Relaxed structures from a DFT study of an O vacancy holding one H in amorphous In-Sn oxide (In:Sn = 9:1)

They can include metastable forms and reference structures, such as a clean host or a free molecule. Learned potentials proposed many of the starting structures, and made any amorphous part.

A periodic cell (HIn54O92Sn6, charge +1), relaxed in r2SCAN:
153
Lattice="12.5936 0 0 0 12.5936 0 0 0 12.5936" pbc="T T T"
O 8.292 4.546 0.145
O 5.212 2.259 0.207
O 0.194 7.174 0.331
O 6.442 7.347 0.309
In 7.35 12.135 0.312
In 10.014 3.018 0.421
O 1.756 3.195 0.48
O 9.281 11.357 0.544
O 11.283 1.326 0.679
In 10.663 6.57 0.677
O 3.379 7.833 0.913
In 8.091 8.489 0.915
In 12.504 9.171 0.969
In 2.515 11.932 0.982
In 0.487 4.767 1.147
O 10.344 8.754 1.542
O 1.115 0.738 1.72
O 1.625 10.135 1.747
In 3.941 5.765 1.767
O 7.226 2.744 2.023
O 8.956 6.67 2.042
O 11.696 11.06 1.972
O 5.038 9.823 2.063
O 6.557 12.462 2.2
In 5.356 1.714 2.284
In 7.86 4.881 2.292
O 9.704 3.636 2.395
O 1.948 5.514 2.405
Sn 9.756 10.65 2.41
O 3.613 0.478 2.515
O 11.756 5.883 2.481
O 7.859 9.879 2.46
In 2.177 2.437 2.599
O 0.064 3.09 2.607
O 4.043 3.552 2.677
In 3.209 9.062 2.689
In 11.808 1.003 2.804
O 5.893 5.619 2.837
O 12.552 8.386 3.27
O 9.714 12.49 3.32
O 3.914 7.248 3.399
In 10.436 7.623 3.44
Sn 6.218 10.806 3.355
In 8.464 2.285 3.686
In 0.33 10.429 3.723
In 11.259 4.216 3.784
In 0.916 6.562 3.856
Sn 5.785 7.29 4.069
O 9.996 9.589 4.232
O 2.456 10.332 4.27
O 0.071 12.416 4.303
O 5.843 2.113 4.359
O 10.622 2.248 4.434
O 7.71 4.24 4.418
In 5.234 4.11 4.475
In 3.056 12.452 4.506
O 2.206 1.797 4.588
O 7.746 7.263 4.587
O 5.699 9.203 4.618
O 10.537 6.058 4.788
O 5.095 11.898 4.838
O 7.523 10.953 5.021
O 0.36 4.728 5.054
In 9.39 11.852 5.297
O 1.969 7.47 5.412
O 8.441 1.289 5.611
O 5.15 6.155 5.596
In 8.71 5.605 5.697
In 8.302 8.992 5.655
In 6.334 0.909 5.907
O 0.016 10.157 5.911
In 1.573 3.124 6.022
O 3.659 4.032 5.966
In 2.083 9.494 6.258
O 2.258 12.014 6.439
In 0.133 12.372 6.389
Sn 10.277 2.126 6.454
O 10.098 4.132 6.541
In 2.989 6.056 6.495
In 5.641 10.389 6.475
O 10.639 0.057 6.766
O 12.342 2.082 6.822
O 9.554 10.325 6.838
In 11.919 5.226 6.907
O 9.552 7.628 6.865
In 11.274 8.944 6.995
O 3.953 9.566 7.15
O 12.31 7.181 7.339
O 6.844 8.674 7.273
O 1.52 4.874 7.439
O 7.553 5.76 7.423
O 6.333 12.097 7.406
O 6.079 2.344 7.541
In 5.7 6.895 7.484
O 2.351 2.268 7.828
In 4.215 3.18 7.96
O 3.749 7.044 8.229
O 1.513 9.162 8.248
In 2.502 0.244 8.34
O 5.247 4.966 8.436
O 9.908 1.94 8.454
In 8.398 7.464 8.58
In 9.969 11.4 8.601
O 0.374 12.458 8.567
O 11.95 4.191 8.834
In 7.175 4.269 8.921
In 11.971 1.734 9.025
O 11.432 9.892 8.996
In 6.327 0.779 9.055
In 0.646 7.47 9.198
In 3.462 9.126 9.199
O 4.274 0.833 9.358
In 1.433 4.074 9.404
O 8.216 12.257 9.479
O 8.766 9.38 9.589
H 6.82 7.301 9.705
O 2.642 11.249 9.721
O 8.755 5.548 9.805
O 5.113 10.39 9.805
O 7.396 2.443 9.964
O 3.454 3.721 9.975
O 11.341 6.945 10.049
In 0.614 10.69 10.095
O 1.773 6.003 10.238
In 7.092 10.457 10.217
O 10.706 0.083 10.319
Sn 9.133 1.396 10.3
In 10.718 4.928 10.319
In 4.251 5.746 10.26
O 0.71 2.38 10.433
In 10.467 8.709 10.654
O 4.118 7.822 10.837
O 1.383 8.803 10.764
O 10.227 2.945 10.922
O 6.166 4.729 10.909
Sn 4.151 12.03 10.889
O 6.16 12.471 11.149
In 7.535 6.181 11.53
O 11.596 9.936 11.798
O 0.58 12.009 11.824
In 2.153 7.261 11.946
O 9.235 7.497 11.941
O 3 0.833 11.973
In 3.532 3.048 11.961
In 6.945 3.031 12.139
O 8.405 1.401 12.254
In 0.776 1.459 12.287
O 3.608 5.239 12.348
O 6.972 10.004 12.269
O 3.831 10.775 12.396
In 11.126 11.944 12.371
O 11.34 4.747 12.459
In 4.992 8.954 12.551

A periodic cell (HIn54O92Sn6, charge +1), relaxed in HSE06:
153
Lattice="12.5936 0 0 0 12.5936 0 0 0 12.5936" pbc="T T T"
O 5.243 2.258 0.238
O 8.271 4.517 0.186
O 0.144 7.276 0.347
O 6.469 7.383 0.275
In 7.34 12.147 0.313
In 10.03 3.018 0.41
O 1.769 3.154 0.483
O 9.271 11.425 0.606
O 11.299 1.332 0.684
In 10.707 6.573 0.697
O 3.378 7.832 0.871
In 8.12 8.499 0.907
In 12.452 9.25 0.955
In 2.578 11.917 1.013
In 0.485 4.676 1.189
O 10.302 8.783 1.57
O 1.135 0.7 1.698
O 1.626 10.131 1.733
In 3.935 5.762 1.752
O 8.984 6.646 2.034
O 4.999 9.867 2.037
O 11.682 11.061 2.015
O 7.269 2.694 2.082
O 6.535 12.444 2.191
In 5.389 1.715 2.314
In 7.897 4.851 2.331
O 9.766 3.608 2.375
O 1.934 5.566 2.353
Sn 9.739 10.659 2.439
O 3.624 0.488 2.527
O 11.786 5.844 2.484
O 7.846 9.878 2.452
In 2.194 2.373 2.606
O 0.099 3.053 2.648
O 4.003 3.551 2.664
In 3.208 9.051 2.668
In 11.837 0.972 2.791
O 5.907 5.577 2.855
O 3.96 7.249 3.337
O 12.52 8.383 3.293
Sn 6.208 10.788 3.337
In 10.422 7.63 3.44
O 9.707 12.475 3.369
In 8.552 2.276 3.686
In 0.332 10.412 3.733
In 11.274 4.208 3.807
In 0.893 6.56 3.829
Sn 5.804 7.259 4.063
O 9.966 9.568 4.243
O 2.45 10.318 4.257
O 0.075 12.4 4.3
O 5.742 2.162 4.397
O 7.855 4.216 4.401
O 10.649 2.242 4.451
In 5.103 4.122 4.455
In 3.074 12.438 4.52
O 2.229 1.787 4.601
O 7.746 7.241 4.6
O 5.687 9.177 4.573
O 10.547 6.066 4.773
O 5.113 11.903 4.805
O 7.512 10.907 5.02
O 0.375 4.725 5.075
In 9.342 11.86 5.331
O 1.976 7.459 5.37
O 8.434 1.301 5.614
O 5.145 6.115 5.561
In 8.744 5.589 5.703
In 8.312 8.971 5.653
In 6.318 0.969 5.907
O 0.022 10.142 5.926
In 1.574 3.103 6.038
O 3.604 4.065 5.989
In 2.087 9.471 6.244
In 5.676 10.399 6.426
O 2.233 12.03 6.419
In 0.123 12.357 6.38
Sn 10.297 2.13 6.458
O 10.153 4.132 6.537
In 2.941 6.067 6.508
O 10.635 0.063 6.763
O 12.351 2.073 6.832
O 9.551 10.33 6.847
In 11.951 5.224 6.931
O 9.542 7.635 6.891
In 11.264 8.943 7.001
O 3.942 9.716 7.118
O 6.824 8.649 7.225
O 12.305 7.186 7.346
O 7.56 5.72 7.416
In 5.718 6.842 7.442
O 6.332 12.127 7.365
O 1.52 4.867 7.488
O 6.019 2.348 7.553
O 2.375 2.242 7.819
In 4.186 3.214 7.981
O 3.784 7.107 8.125
O 1.576 9.103 8.242
In 2.526 0.219 8.311
O 9.943 1.957 8.452
O 5.221 4.986 8.49
In 8.362 7.476 8.578
In 9.966 11.403 8.602
O 0.39 12.456 8.554
O 11.957 4.22 8.864
In 6.314 0.774 9.035
In 11.998 1.722 9.012
In 7.16 4.302 8.957
O 11.433 9.908 8.988
In 3.53 9.127 9.118
In 0.635 7.481 9.202
O 4.274 0.791 9.36
In 1.417 4.11 9.466
O 8.214 12.267 9.459
H 6.785 7.292 9.643
O 8.761 9.368 9.606
O 2.648 11.232 9.703
O 8.745 5.575 9.822
O 5.138 10.368 9.818
O 7.385 2.445 9.93
O 3.431 3.724 10.007
O 11.336 6.948 10.039
In 0.613 10.721 10.073
In 7.11 10.475 10.234
O 10.68 0.111 10.301
Sn 9.123 1.422 10.27
In 10.708 4.947 10.323
In 4.261 5.742 10.339
O 1.78 6.044 10.278
O 0.68 2.395 10.445
In 10.477 8.701 10.652
O 4.069 7.831 10.808
O 1.218 8.832 10.781
O 10.163 2.989 10.926
O 6.202 4.737 10.924
Sn 4.153 12.002 10.872
O 6.155 12.458 11.142
In 7.579 6.161 11.578
O 11.477 9.98 11.826
O 0.517 12.014 11.777
In 2.084 7.369 11.944
O 3.016 0.801 11.978
In 3.557 3.024 11.99
O 9.267 7.48 11.961
In 6.954 3.02 12.127
O 8.396 1.399 12.217
In 0.814 1.419 12.269
O 6.989 10.02 12.27
In 11.074 11.986 12.343
O 3.706 5.17 12.371
O 3.822 10.757 12.372
O 11.37 4.752 12.463
In 4.998 8.957 12.533

A periodic cell (HIn54O92Sn6, charge +1), relaxed in r2SCAN:
153
Lattice="12.5936 0 0 0 12.5936 0 0 0 12.5936" pbc="T T T"
O 8.306 4.6 0.09
O 5.22 2.299 0.198
O 6.482 7.367 0.222
O 0.215 7.131 0.377
In 7.366 12.195 0.363
In 9.981 2.971 0.479
O 1.752 3.182 0.52
O 9.276 11.383 0.588
O 11.27 1.296 0.732
In 10.675 6.556 0.696
O 3.398 7.816 0.914
In 8.106 8.496 0.908
In 12.507 9.161 0.939
In 2.502 11.928 0.998
In 0.496 4.755 1.213
O 10.345 8.754 1.548
O 1.106 0.728 1.746
O 1.621 10.12 1.742
In 3.933 5.766 1.771
O 7.217 2.801 2.014
O 8.961 6.689 2.049
O 11.703 11.034 1.981
O 5.035 9.816 2.072
O 6.555 12.499 2.232
In 5.352 1.743 2.277
In 7.849 4.923 2.259
O 9.678 3.667 2.424
Sn 9.763 10.642 2.435
O 3.613 0.493 2.518
O 1.962 5.495 2.458
O 11.751 5.88 2.524
O 7.863 9.868 2.492
In 2.178 2.425 2.618
O 0.056 3.08 2.654
O 4.058 3.549 2.696
In 3.197 9.06 2.684
In 11.792 0.995 2.841
O 5.886 5.658 2.797
O 12.559 8.377 3.286
Sn 6.212 10.821 3.345
O 3.892 7.257 3.425
In 10.452 7.621 3.447
O 9.748 12.466 3.358
In 8.402 2.369 3.746
In 0.32 10.418 3.728
In 11.239 4.221 3.822
In 0.918 6.562 3.888
Sn 5.778 7.307 4.05
O 9.998 9.571 4.255
O 2.441 10.319 4.278
O 0.09 12.409 4.319
O 5.934 2.134 4.351
O 7.684 4.316 4.436
O 10.59 2.259 4.457
In 5.259 4.125 4.471
In 3.02 12.438 4.504
O 2.221 1.797 4.603
O 7.724 7.269 4.602
O 5.721 9.217 4.617
O 10.539 6.091 4.834
O 5.07 11.917 4.821
O 7.504 11.012 5.014
O 0.352 4.725 5.075
In 9.376 11.893 5.333
O 1.958 7.459 5.455
O 5.169 6.136 5.569
In 8.273 9.037 5.591
O 8.434 1.32 5.652
In 8.716 5.659 5.75
In 6.334 0.903 5.901
O 3.663 4.012 5.947
O 12.585 10.142 5.928
In 1.557 3.12 6.019
In 2.044 9.48 6.279
In 5.595 10.431 6.445
O 2.224 12.025 6.44
In 0.109 12.364 6.407
Sn 10.283 2.142 6.487
O 10.114 4.15 6.548
In 3.027 6.052 6.502
O 10.629 0.072 6.809
O 12.347 2.068 6.827
In 11.936 5.224 6.927
O 9.434 7.691 6.919
O 9.502 10.353 6.856
In 11.21 8.932 6.977
O 6.765 8.724 7.223
O 3.895 9.7 7.16
O 1.554 4.88 7.439
O 12.251 7.181 7.378
O 6.27 12.126 7.409
O 7.599 5.682 7.513
In 5.769 6.816 7.45
O 6.086 2.372 7.569
O 2.315 2.249 7.844
In 4.171 3.147 7.933
O 3.829 7.105 8.178
In 2.495 0.205 8.346
O 1.545 9.118 8.292
O 5.165 4.943 8.382
O 9.927 1.99 8.49
In 8.188 7.895 8.63
O 0.369 12.435 8.592
In 9.951 11.385 8.653
In 7.053 4.114 8.822
O 12.014 4.136 8.826
H 9.025 5.567 8.958
O 11.449 9.833 8.979
In 6.301 0.784 9.075
In 11.984 1.706 9.058
In 0.638 7.454 9.215
In 3.512 9.129 9.174
O 4.252 0.823 9.37
In 1.485 4.033 9.386
O 8.182 12.367 9.457
O 8.844 9.702 9.697
O 2.633 11.226 9.746
O 8.904 5.053 9.772
O 5.127 10.405 9.845
O 7.36 2.429 10.021
O 3.488 3.689 9.985
O 11.376 6.841 10.121
In 0.606 10.659 10.115
In 4.241 5.745 10.249
O 1.821 5.987 10.212
O 10.682 0.058 10.328
Sn 9.133 1.421 10.314
In 7.085 10.599 10.33
In 10.929 4.795 10.437
O 0.724 2.379 10.47
In 10.489 8.653 10.61
O 6.2 4.814 10.812
O 4.114 7.828 10.825
O 1.291 8.768 10.831
Sn 4.129 12.026 10.914
O 10.357 2.836 11.001
O 6.143 12.491 11.2
In 7.596 6.25 11.382
O 11.557 9.919 11.792
O 0.567 12.001 11.839
O 9.28 7.478 11.934
O 2.993 0.828 11.997
In 3.506 3.032 11.973
In 2.159 7.241 11.951
In 6.936 3.105 12.128
O 8.402 1.445 12.283
In 0.744 1.454 12.325
O 3.604 5.23 12.349
O 6.966 10.051 12.346
O 3.816 10.765 12.417
In 11.112 11.925 12.377
O 11.356 4.699 12.548
In 5.002 8.956 12.55

A periodic cell (HIn54O92Sn6, charge +1), relaxed in HSE06:
153
Lattice="12.5936 0 0 0 12.5936 0 0 0 12.5936" pbc="T T T"
O 8.291 4.574 0.12
O 5.266 2.258 0.229
O 6.508 7.402 0.173
O 0.16 7.25 0.381
In 7.352 12.208 0.369
In 9.989 2.966 0.471
O 1.773 3.132 0.53
O 9.264 11.444 0.646
O 11.283 1.298 0.737
In 10.716 6.558 0.707
O 3.398 7.805 0.859
In 8.13 8.506 0.893
In 12.443 9.238 0.955
In 2.557 11.91 1.032
In 0.491 4.655 1.245
O 10.291 8.787 1.57
O 1.124 0.689 1.73
O 1.622 10.112 1.734
In 3.933 5.753 1.763
O 8.988 6.667 2.033
O 5.003 9.852 2.046
O 11.684 11.036 2.028
O 7.256 2.757 2.076
O 6.537 12.477 2.231
In 5.383 1.739 2.314
In 7.883 4.898 2.284
O 9.727 3.651 2.406
O 1.945 5.541 2.394
O 3.623 0.497 2.531
O 11.783 5.842 2.518
O 7.845 9.862 2.486
Sn 9.738 10.652 2.467
In 2.198 2.367 2.624
O 0.083 3.041 2.689
O 4.04 3.542 2.695
In 3.201 9.05 2.658
In 11.813 0.958 2.826
O 5.91 5.64 2.789
O 12.514 8.377 3.3
Sn 6.201 10.8 3.336
O 3.935 7.257 3.359
In 10.421 7.627 3.444
O 9.732 12.453 3.404
In 8.472 2.37 3.754
In 11.255 4.212 3.839
In 0.887 6.561 3.844
In 0.32 10.401 3.751
Sn 5.798 7.286 4.035
O 9.971 9.551 4.264
O 2.438 10.309 4.267
O 0.069 12.391 4.319
O 5.844 2.172 4.395
O 7.766 4.301 4.417
O 10.597 2.262 4.472
In 5.195 4.138 4.454
In 3.046 12.429 4.521
O 2.24 1.792 4.609
O 7.725 7.264 4.614
O 5.678 9.196 4.585
O 10.528 6.086 4.8
O 5.094 11.924 4.797
O 7.495 10.955 5.024
O 0.367 4.719 5.094
O 1.96 7.448 5.385
In 9.328 11.903 5.365
O 5.185 6.091 5.519
In 8.293 9.017 5.61
O 8.42 1.337 5.657
In 8.735 5.638 5.749
In 6.316 0.97 5.92
O 0.011 10.124 5.947
In 1.569 3.099 6.036
O 3.631 4.043 5.964
In 2.07 9.443 6.258
In 5.626 10.446 6.41
O 2.185 12.089 6.408
In 0.092 12.351 6.4
Sn 10.301 2.148 6.493
O 10.158 4.151 6.546
In 2.993 6.063 6.48
O 10.621 0.087 6.799
O 12.354 2.071 6.836
In 11.97 5.208 6.949
O 9.518 10.362 6.867
O 9.425 7.7 6.95
In 11.212 8.929 6.989
O 6.755 8.725 7.196
O 3.856 9.965 7.162
In 5.792 6.781 7.399
O 12.241 7.17 7.373
O 6.272 12.169 7.382
O 1.574 4.885 7.487
O 7.565 5.606 7.467
O 6.029 2.416 7.609
O 2.34 2.236 7.849
O 3.875 7.258 7.94
In 4.134 3.22 7.953
In 2.524 0.177 8.312
O 1.604 9.033 8.254
O 9.964 2.001 8.491
O 5.106 5.018 8.47
In 8.154 7.926 8.648
O 0.385 12.439 8.581
In 9.942 11.379 8.665
In 7.012 4.132 8.844
O 12.034 4.154 8.852
In 12.014 1.703 9.041
H 8.994 5.598 8.972
O 11.458 9.848 8.977
In 6.286 0.79 9.074
In 3.565 9.128 9.088
In 0.638 7.443 9.2
O 4.252 0.765 9.378
In 1.483 4.059 9.446
O 8.174 12.381 9.446
O 8.853 9.711 9.71
O 2.629 11.207 9.729
O 8.895 5.064 9.771
O 5.145 10.355 9.884
O 7.356 2.428 10.002
O 3.471 3.67 10.034
O 11.375 6.84 10.103
In 0.597 10.699 10.099
O 10.656 0.073 10.315
Sn 9.129 1.44 10.289
O 1.826 6.013 10.273
In 7.099 10.616 10.346
In 10.917 4.805 10.434
In 4.267 5.706 10.398
O 0.696 2.389 10.487
In 10.514 8.647 10.611
O 6.244 4.801 10.832
O 4.069 7.806 10.776
O 1.161 8.798 10.797
Sn 4.125 11.982 10.899
O 10.31 2.869 11.007
O 6.133 12.469 11.197
In 7.639 6.232 11.405
O 11.465 9.953 11.822
O 0.504 12.004 11.802
In 2.081 7.37 11.939
O 9.313 7.46 11.942
O 3.006 0.783 12.005
In 3.541 2.968 12.01
In 6.947 3.089 12.121
In 0.773 1.413 12.314
O 8.398 1.44 12.257
O 6.984 10.065 12.348
O 3.742 5.108 12.398
O 3.798 10.735 12.396
In 11.06 11.957 12.354
O 11.39 4.708 12.54
In 5.01 8.954 12.519

A periodic cell (HIn54O92Sn6, charge +1), relaxed in r2SCAN:
153
Lattice="12.5936 0 0 0 12.5936 0 0 0 12.5936" pbc="T T T"
O 8.211 4.359 0.236
O 6.42 7.329 0.229
In 7.307 12.005 0.196
O 0.16 7.11 0.344
O 5.155 2.509 0.376
In 9.999 2.985 0.412
O 1.731 3.264 0.458
O 9.266 11.306 0.498
O 11.3 1.327 0.7
In 10.608 6.52 0.836
O 3.373 7.881 0.886
In 8.044 8.435 0.914
In 12.481 9.099 1.026
In 2.493 11.926 0.95
In 0.465 4.809 1.175
O 10.294 8.704 1.628
O 1.168 0.802 1.663
In 3.925 5.789 1.773
O 1.605 10.124 1.751
O 5.058 9.784 2.015
O 11.666 11.069 1.968
O 8.857 6.597 2.131
O 6.543 12.399 2.124
O 7.24 2.591 2.186
In 5.35 1.671 2.344
O 9.699 3.577 2.431
In 7.806 4.734 2.396
O 1.921 5.595 2.41
O 7.829 9.843 2.421
Sn 9.72 10.637 2.367
O 3.594 0.489 2.492
O 11.724 5.861 2.546
In 2.207 2.52 2.589
O 0.098 3.152 2.619
O 4.016 3.665 2.698
In 3.219 9.077 2.701
In 11.951 1.049 2.779
O 5.894 5.683 2.799
O 12.48 8.391 3.31
Sn 6.197 10.785 3.335
O 9.581 12.483 3.26
O 3.893 7.252 3.399
In 8.704 1.898 3.463
In 10.291 7.681 3.578
In 0.336 10.425 3.713
In 11.226 4.185 3.847
In 0.878 6.585 3.89
Sn 5.772 7.316 4.062
O 10.01 9.748 4.247
O 0.249 12.428 4.214
O 10.756 2.088 4.327
O 2.463 10.352 4.278
O 5.428 2.075 4.467
In 5.209 4.149 4.5
O 7.467 4.226 4.502
In 3.061 12.527 4.489
O 2.156 1.875 4.577
O 5.58 9.221 4.606
O 7.703 7.337 4.708
O 10.426 6.032 4.798
O 5.098 11.918 4.772
O 7.476 10.876 5.025
O 0.3 4.785 5.094
In 9.36 11.727 5.248
O 1.967 7.505 5.428
O 8.464 1.241 5.514
O 5.16 6.232 5.638
In 8.601 5.522 5.655
In 6.374 1.064 5.905
In 8.174 9.029 5.909
O 0.034 10.245 5.915
In 1.574 3.216 6.025
O 3.649 4.104 6.023
Sn 10.311 2.014 6.348
O 10.083 3.963 6.255
In 2.046 9.507 6.262
In 0.237 12.476 6.305
In 5.543 10.524 6.417
O 2.318 12.145 6.444
O 10.743 0.004 6.52
In 3.026 6.13 6.537
O 9.644 7.799 6.696
O 12.359 2.09 6.8
In 11.847 5.31 6.928
In 11.276 9.108 7.026
O 9.466 10.438 6.99
O 3.872 9.741 7.163
O 12.314 7.312 7.336
O 6.375 12.203 7.337
O 1.476 4.985 7.442
O 7.647 5.856 7.518
In 5.806 6.99 7.486
O 6.68 8.909 7.458
O 6.171 2.458 7.617
O 2.333 2.363 7.853
H 10.264 5.554 7.922
In 4.247 3.203 7.975
O 3.817 7.164 8.22
O 1.487 9.273 8.306
In 2.473 0.322 8.372
O 9.93 1.579 8.396
O 5.269 5.063 8.417
In 10.143 11.7 8.523
O 0.32 12.48 8.542
In 9.237 6.948 8.554
O 11.975 4.089 8.858
In 7.131 4.225 8.918
In 11.996 1.817 9.022
In 6.367 0.701 9.086
O 11.33 9.973 9.079
In 0.618 7.53 9.195
In 3.496 9.242 9.18
O 4.294 0.912 9.293
In 1.476 4.093 9.364
O 8.614 8.681 9.641
O 8.226 12.081 9.576
O 5.182 10.58 9.737
O 2.652 11.326 9.755
O 11.171 6.969 9.933
In 7.147 10.1 9.875
O 7.467 2.388 9.96
O 3.494 3.795 9.965
O 8.714 5.363 9.977
In 0.618 10.698 10.092
In 4.26 5.822 10.238
O 1.727 6.043 10.209
O 10.752 0.069 10.417
Sn 9.155 1.31 10.364
O 0.819 2.355 10.4
In 10.779 4.867 10.37
O 4.186 7.922 10.774
In 10.385 8.741 10.75
O 1.313 8.792 10.811
O 10.305 2.859 10.883
O 6.147 4.717 10.892
Sn 4.175 12.145 10.896
O 6.069 0.219 11.265
In 7.582 6.024 11.684
O 11.573 9.895 11.88
O 0.619 11.989 11.852
O 3.018 0.916 11.969
In 3.509 3.136 11.962
In 2.133 7.246 11.959
O 9.256 7.39 12.048
In 6.888 2.874 12.056
O 6.98 9.959 12.056
O 8.437 1.369 12.298
In 0.8 1.481 12.255
O 3.551 5.35 12.314
O 3.865 10.84 12.372
In 11.164 11.92 12.435
O 11.277 4.732 12.488
In 4.988 8.989 12.518

A periodic cell (HIn54O92Sn6, charge +1), relaxed in HSE06:
153
Lattice="12.5936 0 0 0 12.5936 0 0 0 12.5936" pbc="T T T"
O 6.458 7.367 0.152
In 7.3 12.033 0.209
O 8.222 4.337 0.267
O 5.195 2.427 0.373
In 10.015 2.984 0.425
O 0.109 7.186 0.379
O 1.751 3.206 0.484
O 9.244 11.382 0.572
O 11.305 1.325 0.721
O 3.358 7.868 0.83
In 10.646 6.515 0.861
In 8.072 8.459 0.879
In 12.411 9.154 1.048
In 2.534 11.905 0.975
In 0.47 4.724 1.212
O 1.179 0.756 1.647
O 10.218 8.723 1.664
O 1.596 10.113 1.742
In 3.911 5.763 1.787
O 5.012 9.814 1.98
O 11.633 11.06 2.013
O 8.872 6.564 2.105
O 6.513 12.384 2.113
O 7.262 2.572 2.242
In 5.379 1.657 2.37
O 9.723 3.548 2.447
In 7.834 4.713 2.424
O 1.9 5.63 2.378
O 7.8 9.831 2.418
Sn 9.686 10.644 2.406
O 3.593 0.515 2.498
O 11.745 5.791 2.546
In 2.239 2.469 2.597
O 0.134 3.116 2.665
O 4.019 3.665 2.711
In 3.211 9.059 2.676
In 11.992 1.042 2.781
O 5.923 5.682 2.761
O 3.937 7.257 3.342
O 12.414 8.396 3.311
Sn 6.177 10.766 3.312
O 9.506 12.448 3.326
In 8.742 1.872 3.473
In 10.19 7.693 3.584
In 0.336 10.406 3.728
In 11.232 4.161 3.886
In 0.809 6.585 3.85
Sn 5.808 7.296 4.026
O 0.211 12.4 4.223
O 10.773 2.045 4.329
O 9.946 9.734 4.28
O 2.449 10.334 4.266
O 5.426 2.093 4.489
In 5.215 4.162 4.491
O 7.467 4.252 4.517
In 3.079 12.514 4.495
O 2.172 1.871 4.58
O 5.586 9.192 4.556
O 7.738 7.336 4.679
O 5.095 11.899 4.714
O 10.415 6.046 4.765
O 7.452 10.858 5.043
O 0.307 4.781 5.121
In 9.317 11.734 5.301
O 1.952 7.494 5.355
O 8.475 1.275 5.546
O 5.195 6.184 5.571
In 8.625 5.517 5.662
In 6.396 1.174 5.949
In 8.185 9.018 5.897
O 0.056 10.222 5.938
In 1.589 3.197 6.039
O 3.646 4.127 6.032
O 10.14 3.956 6.175
In 2.073 9.459 6.246
In 0.219 12.456 6.306
Sn 10.333 2.014 6.353
In 5.588 10.551 6.367
O 2.283 12.228 6.408
In 2.995 6.135 6.481
O 10.728 0.004 6.564
O 9.639 7.802 6.723
O 12.372 2.079 6.798
In 11.87 5.308 6.95
In 11.272 9.1 7.021
O 9.471 10.432 7.004
O 3.837 10.016 7.133
O 12.32 7.313 7.331
O 6.343 12.28 7.314
In 5.809 6.968 7.423
O 6.654 8.885 7.368
O 1.503 4.989 7.475
O 7.638 5.827 7.512
O 6.129 2.549 7.653
O 2.354 2.369 7.874
H 10.24 5.533 7.878
In 4.215 3.298 7.994
O 3.835 7.322 7.968
In 2.523 0.303 8.331
O 1.569 9.212 8.301
O 9.968 1.662 8.401
O 5.229 5.163 8.52
In 10.143 11.676 8.545
O 0.362 12.491 8.541
In 9.226 6.941 8.559
O 11.993 4.109 8.869
In 7.101 4.249 8.942
In 12.041 1.818 8.993
In 6.356 0.711 9.097
In 3.591 9.239 9.064
O 11.362 9.979 9.067
In 0.631 7.525 9.174
O 4.298 0.869 9.311
In 1.481 4.121 9.409
O 8.23 12.098 9.545
O 8.639 8.701 9.649
O 2.672 11.307 9.726
O 5.219 10.513 9.76
O 7.457 2.386 9.945
O 11.158 6.942 9.891
O 3.49 3.79 10.014
O 8.713 5.37 9.974
In 7.197 10.134 9.951
In 0.646 10.722 10.054
Sn 9.16 1.345 10.335
O 1.727 6.072 10.255
O 10.722 0.085 10.4
O 0.771 2.397 10.435
In 10.782 4.861 10.375
In 4.309 5.782 10.41
O 4.126 7.895 10.724
In 10.438 8.706 10.733
O 1.094 8.799 10.822
O 10.262 2.893 10.912
O 6.198 4.699 10.935
Sn 4.174 12.101 10.88
O 6.071 0.148 11.237
In 7.645 6.008 11.718
O 0.557 11.979 11.808
O 3.02 0.868 11.966
In 3.532 3.076 12.001
In 2.042 7.345 11.952
O 11.427 9.916 11.953
In 6.908 2.881 12.064
O 9.303 7.37 12.056
O 7 9.981 12.084
In 0.823 1.434 12.242
O 8.429 1.372 12.265
O 3.838 10.807 12.345
O 3.627 5.251 12.371
In 11.118 11.941 12.428
O 11.309 4.73 12.497
In 4.979 8.976 12.492
